Relaxed surfaces of Sr4Cu2O7 (C2/m)

Miller indices refer to the conventional cell with roughly a = 13.0 Å, b = 3.8 Å, c = 7.7 Å, beta = 107.2°. A slab's termination, or an adsorbate's site, needn't be the most stable one. Unless it was free, the lattice is the bulk crystal's, which may come from another functional.

A (112) slab (20 Cu, 70 O and 40 Sr atoms), relaxed in r2SCAN+U:
130
Lattice="12.6934 0 0 -5.5735 11.4804 0 0 0 27.8442" pbc="T T F"
Cu 10.841 0.237 8.122
Cu 1.707 5.977 8.122
O 0.755 4.503 8.318
O 4.316 10.243 8.319
Sr 7.814 0.352 8.446
O 9.971 1.79 8.406
Sr -1.32 6.093 8.446
O 0.838 7.53 8.407
Sr 3.97 3.275 8.589
Sr 7.529 9.016 8.589
O 5.755 1.596 8.695
O -3.378 7.337 8.695
O 12.481 0.148 8.787
O 3.348 5.887 8.787
O 5.971 4.434 9.217
O -3.163 10.174 9.217
O 10.332 4.192 9.45
Sr 8.086 5.504 9.498
O 1.199 9.932 9.45
Sr -1.047 11.244 9.498
O 2.496 1.381 9.648
Sr 0.027 2.563 9.555
O 6.056 7.121 9.648
Sr 3.588 8.303 9.555
Cu 9.451 2.656 10.039
Cu 0.317 8.396 10.039
Cu 5.073 5.609 10.264
Cu -4.06 11.349 10.264
O 8.522 1.104 10.7
O -0.612 6.844 10.7
Sr 6.364 2.608 10.91
Sr -2.769 8.348 10.91
O 4.129 4.081 11.004
O 7.689 9.821 11.003
Sr 1.939 5.615 11.081
Sr 5.499 11.356 11.081
O 8.54 3.733 11.31
O -0.593 9.473 11.31
O 10.972 2.352 11.38
O 1.839 8.093 11.38
O 0.735 0.933 11.597
O 4.295 6.673 11.597
O 5.047 0.707 11.846
O 8.607 6.447 11.846
Sr -1.8 4.869 11.949
Sr 1.76 10.609 11.949
Sr 2.883 2.162 11.988
O 0.746 3.683 11.987
Sr 6.443 7.902 11.988
O 4.306 9.423 11.987
Cu -0.269 2.166 12.705
Cu 7.734 4.964 12.673
Cu 3.291 7.906 12.705
Cu -1.4 10.704 12.673
Sr 9.248 2.259 13.349
Sr 0.115 7.999 13.349
O 6.734 3.467 13.386
Sr 4.627 4.988 13.426
O -2.399 9.207 13.385
Sr -4.506 10.728 13.426
O 11.523 0.625 13.517
O 2.39 6.365 13.517
O 3.217 0.452 13.836
O 6.778 6.192 13.836
O 9.194 4.75 13.922
O 0.06 10.49 13.922
O -1.084 3.308 14.009
O 2.476 9.049 14.009
O 3.304 3.135 14.327
O 6.864 8.875 14.327
Sr 1.067 4.512 14.419
Sr 4.627 10.252 14.419
O 8.093 0.293 14.459
Sr 5.579 1.501 14.495
O -1.04 6.033 14.459
Sr 9.139 7.241 14.495
Cu 2.403 1.594 15.14
Cu 5.963 7.334 15.14
Cu -2.04 4.537 15.172
Cu 1.52 10.277 15.172
O 1.388 0.077 15.857
Sr -0.749 1.598 15.856
Sr 7.494 4.631 15.895
O 4.948 5.817 15.857
Sr 2.811 7.338 15.857
Sr -1.64 10.371 15.895
O 9.78 3.053 15.999
O 0.647 8.793 15.999
O 1.399 2.827 16.247
O 4.959 8.568 16.247
O 6.287 0.027 16.534
O 3.855 1.407 16.465
O 9.847 5.767 16.534
O 7.415 7.148 16.465
Sr 3.755 3.885 16.763
O 1.565 5.42 16.841
Sr 7.315 9.625 16.763
O 5.125 11.16 16.841
Sr 8.463 1.152 16.935
Sr -0.67 6.892 16.935
O 6.306 2.656 17.145
O -2.828 8.396 17.144
Cu 0.621 3.891 17.58
Cu 4.181 9.631 17.58
Cu 5.377 1.104 17.805
Cu 8.936 6.844 17.805
O -0.362 2.379 18.196
O 3.198 8.119 18.196
Sr 2.106 1.197 18.289
Sr 10.301 3.996 18.346
Sr 5.666 6.937 18.289
Sr 1.168 9.736 18.346
O 8.055 5.308 18.394
O -1.078 11.048 18.394
O -0.277 5.066 18.627
O 3.283 10.807 18.627
O 9.072 2.164 19.149
O 2.346 3.613 19.057
O -0.061 7.904 19.149
O 5.906 9.353 19.058
Sr 10.858 0.485 19.256
Sr 1.724 6.225 19.256
O 4.856 1.97 19.438
Sr 7.014 3.407 19.398
O 8.416 7.71 19.438
Sr -2.12 9.148 19.398
O 4.939 4.997 19.527
O -4.195 10.738 19.525
Cu 3.987 3.523 19.722
Cu 7.546 9.263 19.722
